Relaxed surfaces of PrS3Na2AsSe (P21)

Miller indices refer to the conventional cell with roughly a = 7.0 Å, b = 4.1 Å, c = 13.3 Å, beta = 99.1°. A slab's termination, or an adsorbate's site, needn't be the most stable one. Unless it was free, the lattice is the bulk crystal's, which may come from another functional.

A (101) slab (4 As, 8 Na, 4 Pr, 12 S and 4 Se atoms), relaxed in r2SCAN+rVV10:
32
Lattice="4.1508 0 0 0 15.967 0 0 0 24.4449" pbc="T T F"
S 0.021 9.156 7.58
Na 2.043 7.17 7.811
Pr 2.1 10.987 7.852
S 0.028 13.019 7.865
Na 2.173 15.188 7.997
S 0.215 1.209 8.118
Se 0.004 4.993 8.115
As 1.524 2.958 8.208
As 3.641 5.212 10.523
Na 0.066 8.869 10.534
Se 2.091 3.171 10.608
S 2.255 6.923 10.578
S 2.103 11.005 10.622
Pr 0.028 13.025 10.702
Na 4.134 1.046 10.875
S 2.104 14.962 10.885
Na 2.059 10.934 13.57
S 0.028 12.985 13.56
Pr 2.104 14.922 13.742
S 0.028 0.975 13.823
Se 0.016 8.809 13.837
Na 2.141 3.111 13.911
S 0.18 5.057 13.867
As 1.566 6.768 13.922
As 3.6 9.022 16.237
Se 2.079 6.987 16.33
S 2.29 10.77 16.327
Na 0.097 12.759 16.448
Pr 0.024 0.992 16.593
Na 4.119 4.809 16.634
S 2.104 14.928 16.58
S 2.097 2.824 16.865

A (102) slab (6 As, 12 Na, 6 Pr, 18 S and 6 Se atoms), relaxed in r2SCAN+rVV10:
48
Lattice="4.1508 0 0 0 20.7881 0 0 0 30.6293" pbc="T T F"
As 1.836 0.664 8.038
S 0.31 19.883 8.156
Na 2.163 17.797 8.684
S 0.033 15.826 9.156
Pr 2.101 13.876 9.753
Se 1.89 1.801 9.984
S 0.022 12.055 10.005
Na 2.035 10.208 10.773
Na 4.1 20.617 10.878
S 2.101 18.586 11.441
Se 4.138 8.236 11.677
Pr 0.025 16.684 11.888
As 1.508 6.314 12.34
S 2.099 14.729 12.384
S 0.183 4.627 12.741
Na 0.059 12.648 12.931
Na 2.152 2.699 13.115
S 2.241 10.79 13.487
S 0.007 0.59 13.699
As 3.63 9.134 13.922
Pr 2.087 19.442 14.167
Se 2.077 7.207 14.588
S 0.014 17.526 14.601
Na 2.042 15.555 15.209
Na 4.117 5.233 15.42
S 2.09 3.262 16.029
Se 0.002 13.581 16.042
Pr 0.012 1.346 16.462
As 1.555 11.654 16.708
S 2.083 20.198 16.93
S 0.165 9.999 17.142
Na 0.076 18.089 17.515
Na 2.134 8.14 17.698
S 2.259 16.161 17.888
S 0.024 6.059 18.246
As 3.584 14.475 18.29
Pr 2.1 4.104 18.742
Se 2.062 12.552 18.953
S 0.025 2.202 19.189
Na 2.025 0.171 19.751
Na 4.11 10.581 19.856
S 2.097 8.733 20.624
Se 3.966 18.987 20.645
Pr 0.025 6.912 20.876
S 2.108 4.962 21.473
Na 0.088 2.991 21.946
S 2.386 0.905 22.473
As 3.911 20.124 22.591

A (001) slab (2 As, 4 Na, 2 Pr, 6 S and 2 Se atoms), relaxed in r2SCAN+rVV10:
16
Lattice="4.1508 0 0 0 7.0621 0 0 0 28.2133" pbc="T T F"
As 1.812 3.024 8.059
Se 1.879 5.129 8.886
S 0.267 1.886 9.111
Na 2.137 0.562 10.773
Na 4.082 4.111 10.794
S 2.077 2.918 12.534
S 4.149 6.474 12.494
Pr 0 1.768 14.12
Pr 2.076 5.294 14.093
S 2.074 0.588 15.72
S 0.002 4.144 15.679
Na 2.006 2.951 17.419
Na 0.062 6.5 17.44
S 2.343 5.177 19.103
Se 3.954 1.933 19.327
As 3.887 4.038 20.154
